Relaxed structures: Rh(001) on LaAlO3(10−14) (rhombohedral perovskite structure)

The metal film is strained to fit the substrate, and the learned potential PET-MAD placed it. DFT then relaxed the substrate's upper half and the film's two nearest planes, with the rest of the film rigid.

The substrate's slab alone (8 Al, 8 La and 24 O atoms), relaxed in r2SCAN+rVV10:
40
Lattice="-3.0925 4.3695 0 -6.1739 -4.3695 0 0 0 28.7336" pbc="T T F"
O -7.125 -2.988 5.5
O -5.192 0.827 5.5
La -6.18 -1.087 6.442
La -3.085 1.086 6.442
O -1.564 -1.055 6.476
O -7.694 1.06 6.476
Al -6.291 -4.184 6.59
Al -6.043 2.012 6.59
O -3.945 -1.035 7.612
O -2.293 3.178 7.612
O -6.812 -3.35 8.087
O -5.43 1.244 8.087
Al -7.709 -2.17 9.183
La -1.53 -1.082 9.212
O -6.225 -0.996 9.175
Al -4.616 0.005 9.183
O -3.015 1.014 9.175
La -7.708 1.101 9.212
O -3.884 -1.201 10.459
O -2.43 3.291 10.459
O -6.884 -3.141 10.608
O -5.257 1.106 10.608
Al -6.154 -4.348 11.883
La -6.154 -1.075 11.854
O -1.58 -0.988 11.891
O -7.636 1.023 11.891
La -3.065 1.108 11.854
Al -6.152 2.197 11.883
O -3.957 -0.992 12.978
O -2.257 3.152 12.978
O -6.824 -3.308 13.454
O -5.395 1.218 13.454
Al -7.82 -1.987 14.474
Al -4.479 -0.16 14.474
La -1.511 -1.061 14.624
O -6.168 -1.034 14.587
La -7.682 1.111 14.623
O -3.032 1.081 14.588
O -3.645 -1.356 15.565
O -8.67 -0.802 15.565

The strained film alone (24 Rh atoms), relaxed in r2SCAN+rVV10:
24
Lattice="-3.0925 4.3695 0 -6.1739 -4.3695 0 0 0 28.7336" pbc="T T F"
Rh -4.718 -2.598 17.566
Rh -2.66 -1.141 17.566
Rh -6.264 -0.413 17.566
Rh -0.602 0.315 17.566
Rh -4.206 1.044 17.566
Rh -2.148 2.5 17.566
Rh -6.523 -2.236 19.475
Rh -4.465 -0.779 19.475
Rh -8.069 -0.051 19.475
Rh -2.407 0.677 19.475
Rh -6.011 1.406 19.475
Rh -3.953 2.862 19.475
Rh -4.722 -2.6 21.423
Rh -2.664 -1.143 21.423
Rh -6.268 -0.415 21.423
Rh -0.606 0.313 21.423
Rh -4.21 1.042 21.423
Rh -2.152 2.498 21.423
Rh -6.524 -2.236 23.317
Rh -4.466 -0.779 23.317
Rh -8.07 -0.051 23.317
Rh -2.408 0.678 23.317
Rh -6.012 1.406 23.317
Rh -3.954 2.862 23.317
